Orthorhombic SrBF5 from first principles

This crystal was built from BaBF5 (Pmn21; itself a constructed crystal) by replacing Ba by Sr.

r2SCAN: meta-GGA DFT (VASP), gave the structure
HSE06: hybrid DFT (VASP), at the r2SCAN geometry
PBEsol: plane-wave DFT (VASP), relaxed for itself
SevenNet-0: machine-learned potential, relaxed for itself

Computing times, on virtual CPUs of a shared Intel Xeon server
Method | k-points | One run
r2SCAN (VASP) | 5×3×5 | not given
PBEsol (VASP) | 5×3×5 | not given
rSCAN (GPAW) | 5×3×5 | 6 min on 2 CPUs
HSE12 (VASP) | 3×2×3 | not given
HSE06 (VASP) | 3×2×3 | not given
HSE06+BSE (VASP) | 4×2×4 | not given
SevenNet-0 | n/a | under 1 s on 1 CPU
One run is the wall time to compute the 14-atom cell from scratch, at fixed geometry with those k-points, plus any analysis of its bands, orbitals and charges, which differs between methods. The time of a method with +BSE in its name includes its semilocal bands and screening, but not the run whose gap it borrows.

Optical values are for the mean permittivity over polarisations, from direct transitions, broadened by 0.1 eV or more, and lack excitons, local fields and phonons. They have a k-mesh of their own (10×6×10), which can leave them a few per cent off. For HSE06 they come from the transitions of r2SCAN, all moved by the difference between the direct gaps, which can jump by a few tenths of an eV where that gap changes its k-point or its bands. The onset of absorption is not the band gap. In tests on known crystals, it was typically 23% too low in PBEsol and 8% too low in r2SCAN, but 9% too high with the hybrid HSE06. In tests on transparent crystals, the index at 589 nm was typically 11% too high in PBEsol and 6% too high in r2SCAN, and 3 or 4% off with the hybrid HSE06.

The crystal is orthorhombic (Pmn21). Its primitive cell in POSCAR format:
SrBF5
1.0
4.839 0 0
0 8.1242 0
0 0 4.2073
B F Sr
2 10 2
Direct
0 0.6386 0.0952
0.5 0.3614 0.5952
0 0.4781 0.9883
0.5 0.5219 0.4883
0 0.6492 0.4253
0.5 0.3508 0.9253
0 0.9798 0.494
0.5 0.0202 0.994
0.2361 0.7257 0.9861
0.2639 0.2743 0.4861
0.7639 0.7257 0.9861
0.7361 0.2743 0.4861
0 0.1579 0.9982
0.5 0.8421 0.4982

B has 4 F at 1.38 to 1.42 Å.

At 0 K, SevenNet-0 finds it unstable, with imaginary vibration in a supercell of 56 atoms (down to 29i cm⁻¹).

Property | r2SCAN | HSE06 | PBEsol | SevenNet-0
Band gap (eV) | 8.68 | 10.05 | 7.65 | n/a
Formation energy (eV/atom) | −3.620 | n/a | −3.371 | −3.319
Volume per atom (Å³) | 11.81 | n/a | 11.83 | 12.69
Onset of strong absorption (10 per μm), in eV | 9.74 | 10.77 | 8.71 | n/a
Reflectance at 589 nm (%) | 3.3 | 2.9 | 3.9 | n/a
Refractive index at 589 nm | 1.44 | 1.41 | 1.49 | n/a
Bulk modulus (GPa) | n/a | n/a | n/a | 47

In r2SCAN the gap is indirect; the valence edge is mainly F p; the conduction edge is mainly F s and Sr s. Excitons were added by the Bethe-Salpeter equation (HSE06+BSE, in VASP), on PBEsol bands moved rigidly to the gap of HSE06. In tests, such excitons' binding energies lay up to 35% above those of published calculations. The ions are held still. In a polar crystal their screening weakens the real binding, at times severalfold if it is well under 1 eV. The equation's k-mesh and limited bands can put its refractive index 5% off, or 10% near the absorption edge. HSE06's gap is often 1 to 3 eV too narrow in a wide-gap crystal, and about 1 eV in a thin film, which puts the excitons too low by as much, and an index up to 15% too high. In HSE06+BSE, the lowest direct exciton's binding energy is 2.10 eV, the lowest bright exciton's energy is 8.09 eV, the onset of strong absorption is 7.90 eV and the mean refractive index at 589 nm is 1.51. The binding energy counts from the smallest direct gap, and that exciton is dark or weak.